Relaxed structures from a DFT study of ZrCp(NMe2)3 adsorbed on TiN(111), with a full layer of NH in the places of the next N

They can include metastable forms and reference structures, such as a clean host or a free molecule. Learned potentials proposed many of the starting structures, and made any amorphous part.

A slab (C11H42N79O19Ti76Zr), relaxed in rev-vdW-DF2 with the first 76 atoms held:
228
Lattice="13.0385 0 0 -6.5193 11.2917 0 0 0 34.0476" pbc="T T F"
O 1.715 0.198 5.007
O 6.863 0.792 5.007
O 12.009 1.387 5.007
O 4.118 1.981 5.007
O 9.264 2.576 5.007
O 1.373 3.169 5.007
O 6.519 3.764 5.007
O -1.373 4.358 5.007
O 3.774 4.953 5.007
O 8.921 5.547 5.007
O 1.029 6.142 5.007
O 6.177 6.735 5.007
O -1.715 7.329 5.007
O 3.431 7.924 5.007
O -4.46 8.518 5.007
O 0.686 9.113 5.007
O 5.833 9.707 5.007
O -2.059 10.301 5.007
O 3.088 10.895 5.007
Ti 3.431 0.397 5.958
Ti 8.578 0.99 5.958
Ti 0.686 1.585 5.958
Ti 5.833 2.179 5.958
Ti 10.979 2.773 5.958
Ti 3.088 3.368 5.958
Ti 8.234 3.962 5.958
Ti 0.344 4.556 5.958
Ti 5.49 5.15 5.958
Ti -2.401 5.745 5.958
Ti 2.745 6.339 5.958
Ti 7.892 6.934 5.958
Ti 0 7.527 5.958
Ti 5.147 8.122 5.958
Ti -2.745 8.716 5.958
Ti 2.401 9.311 5.958
Ti -5.49 9.905 5.958
Ti -0.344 10.5 5.958
Ti 4.804 11.094 5.958
N 0 0 7.18
N 5.147 0.595 7.18
N 10.293 1.189 7.18
N 2.401 1.782 7.18
N 7.549 2.377 7.18
N -0.344 2.971 7.18
N 4.804 3.566 7.18
N 9.951 4.16 7.18
N 2.059 4.755 7.18
N 7.205 5.348 7.18
N -0.686 5.943 7.18
N 4.46 6.537 7.18
N -3.431 7.132 7.18
N 1.715 7.726 7.18
N 6.863 8.321 7.18
N -1.029 8.915 7.18
N 4.118 9.508 7.18
N -3.774 10.103 7.18
N 1.373 10.697 7.18
Ti 1.715 0.198 8.401
Ti 6.863 0.792 8.401
Ti 12.009 1.387 8.401
Ti 4.118 1.981 8.401
Ti 9.264 2.576 8.401
Ti 1.373 3.169 8.401
Ti 6.519 3.764 8.401
Ti -1.373 4.358 8.401
Ti 3.774 4.953 8.401
Ti 8.921 5.547 8.401
Ti 1.029 6.142 8.401
Ti 6.177 6.735 8.401
Ti -1.715 7.329 8.401
Ti 3.431 7.924 8.401
Ti -4.46 8.518 8.401
Ti 0.686 9.113 8.401
Ti 5.833 9.707 8.401
Ti -2.059 10.301 8.401
Ti 3.088 10.895 8.401
N 3.431 0.396 9.623
N 8.579 0.99 9.623
N 0.686 1.584 9.623
N 5.833 2.179 9.622
N 10.979 2.774 9.622
N 3.088 3.367 9.622
N 8.236 3.963 9.622
N 0.343 4.556 9.622
N 5.491 5.151 9.622
N -2.402 5.745 9.623
N 2.746 6.34 9.623
N 7.893 6.934 9.623
N 0.001 7.528 9.623
N 5.147 8.123 9.623
N -2.744 8.717 9.623
N 2.403 9.311 9.624
N -5.489 9.906 9.623
N -0.342 10.499 9.623
N 4.803 11.093 9.623
Ti -0.001 0 10.847
Ti 5.146 0.593 10.846
Ti 2.403 1.782 10.848
Ti 7.552 2.381 10.844
Ti -0.342 2.971 10.846
Ti 4.803 3.568 10.847
Ti 9.951 4.161 10.849
Ti 2.058 4.755 10.846
Ti 7.207 5.349 10.849
Ti -0.685 5.941 10.844
Ti 4.463 6.538 10.846
Ti -3.428 7.133 10.846
Ti 1.718 7.727 10.849
Ti 6.864 8.322 10.847
Ti 1.376 10.696 10.848
Ti 10.296 1.19 10.85
Ti -1.028 8.915 10.851
Ti 4.119 9.509 10.851
Ti -3.772 10.103 10.851
N 1.717 0.198 12.067
N 6.865 0.791 12.058
N 12.009 1.386 12.066
N 4.115 1.98 12.065
N 9.263 2.577 12.068
N 1.373 3.169 12.065
N 6.523 3.767 12.065
N -1.371 4.359 12.065
N 3.775 4.952 12.065
N 8.922 5.546 12.067
N 1.03 6.139 12.063
N 6.176 6.736 12.066
N -1.717 7.329 12.065
N 3.431 7.926 12.069
N -4.459 8.519 12.067
N 0.69 9.114 12.069
N 5.833 9.708 12.068
N -2.058 10.302 12.071
N 3.087 10.894 12.071
Ti 3.436 0.398 13.31
Ti 8.578 0.995 13.296
Ti 0.683 1.584 13.291
Ti 5.836 2.183 13.277
Ti 10.982 2.775 13.295
Ti 3.088 3.365 13.3
Ti 8.236 3.959 13.31
Ti 0.344 4.556 13.298
Ti 5.494 5.151 13.3
Ti -2.4 5.749 13.296
Ti 2.751 6.334 13.29
Ti 7.895 6.938 13.291
Ti 0.003 7.522 13.286
Ti 5.148 8.121 13.298
Ti -2.746 8.72 13.304
Ti 2.397 9.314 13.317
Ti -5.493 9.907 13.297
Ti -0.342 10.496 13.299
Ti 4.803 11.094 13.303
N 0.001 0.001 14.383
N 5.156 0.599 14.372
N 10.294 1.19 14.38
N 2.402 1.783 14.384
N 7.544 2.372 14.38
N -0.343 2.971 14.38
N 4.805 3.562 14.37
N 9.954 4.162 14.38
N 2.06 4.754 14.381
N 7.208 5.351 14.378
N -0.684 5.945 14.381
N 4.462 6.535 14.382
N -3.43 7.132 14.382
N 1.715 7.717 14.373
N 6.863 8.32 14.38
N -1.028 8.912 14.377
N 4.117 9.508 14.386
N -3.776 10.104 14.385
N 1.368 10.704 14.385
H 0.005 0.001 15.407
H 5.242 0.651 15.388
H 10.29 1.206 15.403
H 2.338 1.769 15.405
H 7.47 2.336 15.402
H -0.341 2.965 15.404
H 4.813 3.55 15.392
H 9.993 4.161 15.403
H 2.061 4.752 15.405
H 7.234 5.405 15.399
H -0.683 5.938 15.405
H 4.461 6.536 15.406
H -3.432 7.131 15.407
H 1.71 7.648 15.393
H 6.87 8.32 15.404
H -0.987 8.842 15.397
H 4.141 9.498 15.41
H -3.804 10.108 15.409
H 1.338 10.794 15.406
H 1.819 9.139 16.712
H 8.344 3.869 16.797
H 6.028 4.492 16.819
H -1.767 10.354 16.806
H 3.958 1.62 16.962
H 3.35 11.013 17.141
H 0.186 9.143 17.419
C 1.239 9.377 17.625
C -1.895 10.921 17.727
C 4.199 0.979 17.809
C 8.212 3.389 17.787
C 5.914 3.995 17.804
H 8.949 2.574 17.852
H 4.873 3.656 17.891
N 6.849 2.896 17.961
N 1.413 10.768 18.008
C 2.839 11.056 18.126
H 1.596 8.692 18.424
H 9.535 0.758 18.564
H 8.474 4.14 18.562
H 6.078 4.778 18.576
Zr 6.628 0.957 18.706
H 3.341 10.32 18.789
C -1.664 10.453 19.05
C 4.167 1.347 19.181
H -1.319 9.459 19.327
H 3.892 2.321 19.58
C 4.568 0.222 19.949
N 7.528 1.286 20.548
H 7.12 3.351 20.654
H 1.516 10.547 20.81
H 4.647 0.182 21.033
C 7.418 2.518 21.307
C 7.946 0.184 21.394
H 8.384 2.783 21.783
H 8.933 0.387 21.86
H 6.67 2.44 22.126
H 0.713 11.29 22.226

A slab (C11H42N79O19Ti76Zr), relaxed in vdW-DF2 with the first 76 atoms held:
228
Lattice="13.3432 0 0 -6.6716 11.5556 0 0 0 34.8432" pbc="T T F"
O 1.756 0.203 5.124
O 7.023 0.811 5.124
O 12.289 1.419 5.124
O 4.214 2.027 5.124
O 9.48 2.636 5.124
O 1.405 3.243 5.124
O 6.671 3.852 5.124
O -1.405 4.46 5.124
O 3.862 5.069 5.124
O 9.13 5.676 5.124
O 1.054 6.285 5.124
O 6.321 6.893 5.124
O -1.756 7.5 5.124
O 3.511 8.109 5.124
O -4.564 8.717 5.124
O 0.702 9.326 5.124
O 5.97 9.933 5.124
O -2.107 10.542 5.124
O 3.16 11.15 5.124
Ti 3.511 0.406 6.098
Ti 8.778 1.014 6.098
Ti 0.702 1.622 6.098
Ti 5.97 2.23 6.098
Ti 11.236 2.838 6.098
Ti 3.16 3.446 6.098
Ti 8.427 4.055 6.098
Ti 0.351 4.663 6.098
Ti 5.618 5.271 6.098
Ti -2.457 5.879 6.098
Ti 2.809 6.487 6.098
Ti 8.076 7.096 6.098
Ti 0 7.703 6.098
Ti 5.267 8.312 6.098
Ti -2.809 8.92 6.098
Ti 2.458 9.529 6.098
Ti -5.618 10.136 6.098
Ti -0.352 10.745 6.098
Ti 4.916 11.353 6.098
N 0 0 7.348
N 5.268 0.609 7.348
N 10.534 1.216 7.348
N 2.458 1.824 7.348
N 7.725 2.433 7.348
N -0.352 3.041 7.348
N 4.916 3.649 7.348
N 10.183 4.257 7.348
N 2.107 4.866 7.348
N 7.373 5.473 7.348
N -0.702 6.082 7.348
N 4.564 6.69 7.348
N -3.511 7.299 7.348
N 1.756 7.906 7.348
N 7.023 8.515 7.348
N -1.054 9.123 7.348
N 4.214 9.73 7.348
N -3.862 10.339 7.348
N 1.405 10.947 7.348
Ti 1.756 0.203 8.597
Ti 7.023 0.811 8.597
Ti 12.289 1.419 8.597
Ti 4.214 2.027 8.597
Ti 9.48 2.636 8.597
Ti 1.405 3.243 8.597
Ti 6.671 3.852 8.597
Ti -1.405 4.46 8.597
Ti 3.862 5.069 8.597
Ti 9.13 5.676 8.597
Ti 1.054 6.285 8.597
Ti 6.321 6.893 8.597
Ti -1.756 7.5 8.597
Ti 3.511 8.109 8.597
Ti -4.564 8.717 8.597
Ti 0.702 9.326 8.597
Ti 5.97 9.933 8.597
Ti -2.107 10.542 8.597
Ti 3.16 11.15 8.597
N 3.511 0.406 9.847
N 8.779 1.014 9.847
N 0.702 1.622 9.847
N 5.969 2.23 9.847
N 11.236 2.838 9.847
N 3.16 3.446 9.846
N 8.428 4.055 9.847
N 0.351 4.662 9.846
N 5.619 5.271 9.846
N -2.458 5.879 9.847
N 2.809 6.488 9.847
N 8.077 7.096 9.847
N 0 7.704 9.847
N 5.267 8.313 9.847
N -2.809 8.921 9.847
N 2.459 9.528 9.847
N -5.618 10.137 9.847
N -0.351 10.744 9.847
N 4.915 11.353 9.847
Ti 13.342 0 11.099
Ti 5.265 0.608 11.099
Ti 10.536 1.217 11.104
Ti 2.458 1.824 11.101
Ti 7.727 2.435 11.098
Ti -0.35 3.041 11.1
Ti 4.914 3.651 11.102
Ti 10.184 4.258 11.102
Ti 2.106 4.866 11.099
Ti 7.375 5.474 11.101
Ti -0.701 6.08 11.1
Ti 4.568 6.69 11.097
Ti -3.508 7.3 11.098
Ti 1.757 7.908 11.102
Ti 7.023 8.516 11.099
Ti -1.053 9.122 11.102
Ti 4.215 9.731 11.104
Ti -3.861 10.339 11.104
Ti 1.407 10.947 11.1
N 1.756 0.203 12.345
N 7.024 0.812 12.338
N 12.289 1.419 12.346
N 4.212 2.026 12.346
N 9.48 2.637 12.348
N 1.404 3.244 12.345
N 6.674 3.853 12.345
N -1.404 4.46 12.346
N 3.863 5.068 12.344
N 9.131 5.676 12.345
N 1.053 6.283 12.343
N 6.32 6.894 12.343
N -1.756 7.5 12.346
N 3.512 8.11 12.345
N -4.563 8.718 12.345
N 0.705 9.325 12.347
N 5.969 9.935 12.346
N -2.108 10.542 12.348
N 3.159 11.149 12.35
Ti 3.515 0.407 13.624
Ti 8.779 1.016 13.613
Ti 0.699 1.621 13.607
Ti 5.971 2.232 13.604
Ti 11.237 2.841 13.615
Ti 3.159 3.443 13.615
Ti 8.427 4.051 13.623
Ti 0.352 4.662 13.616
Ti 5.622 5.272 13.613
Ti -2.457 5.882 13.614
Ti 2.815 6.483 13.604
Ti 8.08 7.101 13.604
Ti 0.003 7.701 13.61
Ti 5.269 8.31 13.612
Ti -2.81 8.923 13.62
Ti 2.454 9.533 13.63
Ti -5.622 10.139 13.612
Ti -0.352 10.741 13.604
Ti 4.914 11.354 13.619
N 0 0 14.696
N 5.275 0.61 14.687
N 10.533 1.218 14.695
N 2.457 1.824 14.696
N 7.722 2.429 14.698
N -0.351 3.041 14.695
N 4.915 3.647 14.685
N 10.184 4.259 14.696
N 2.109 4.864 14.694
N 7.377 5.478 14.688
N -0.7 6.083 14.696
N 4.567 6.688 14.694
N -3.512 7.299 14.696
N 1.758 7.9 14.689
N 7.023 8.514 14.692
N -1.052 9.122 14.692
N 4.214 9.729 14.697
N -3.864 10.34 14.698
N 1.399 10.952 14.694
H 0.006 0.001 15.716
H 5.334 0.62 15.703
H 10.531 1.226 15.715
H 2.41 1.813 15.715
H 7.687 2.4 15.718
H -0.349 3.035 15.714
H 4.917 3.653 15.702
H 10.199 4.259 15.716
H 2.109 4.866 15.714
H 7.404 5.522 15.705
H -0.7 6.08 15.715
H 4.566 6.688 15.714
H -3.516 7.295 15.716
H 1.776 7.849 15.706
H 7.029 8.513 15.711
H -1.029 9.1 15.711
H 4.235 9.714 15.716
H -3.894 10.343 15.718
H 1.345 11.018 15.709
H 6.459 4.425 17.131
H 1.256 9.233 17.101
H 4.032 1.718 17.325
H -2.069 10.655 17.329
H 3.047 10.923 17.293
H 8.813 3.689 17.46
H 5.168 3.69 18.088
C 6.21 4.005 18.114
H -0.178 9.338 18.129
C 0.896 9.518 18.099
C 4.204 1.112 18.203
C -2.163 11.28 18.205
C 2.674 11.126 18.308
N 1.212 10.925 18.4
N 7.099 2.885 18.462
C 8.498 3.363 18.462
H 9.62 0.596 18.562
H 9.183 2.58 18.793
H 6.299 4.823 18.849
H 1.375 8.841 18.825
H 3.21 10.459 19
H 8.621 4.219 19.144
Zr 6.686 0.933 19.18
C 4.173 1.559 19.557
C -2.002 10.866 19.56
H 3.964 2.564 19.891
H -1.77 9.868 19.898
C 4.455 0.444 20.396
N 7.668 1.119 21.034
H 1.601 10.651 21.18
H 7.209 3.17 21.29
H 4.489 0.453 21.475
C 1.515 11.538 21.81
C 7.575 2.323 21.873
H 9.183 0.207 22.221
H 8.559 2.593 22.286
H 6.894 2.177 22.728
H 0.863 11.29 22.663
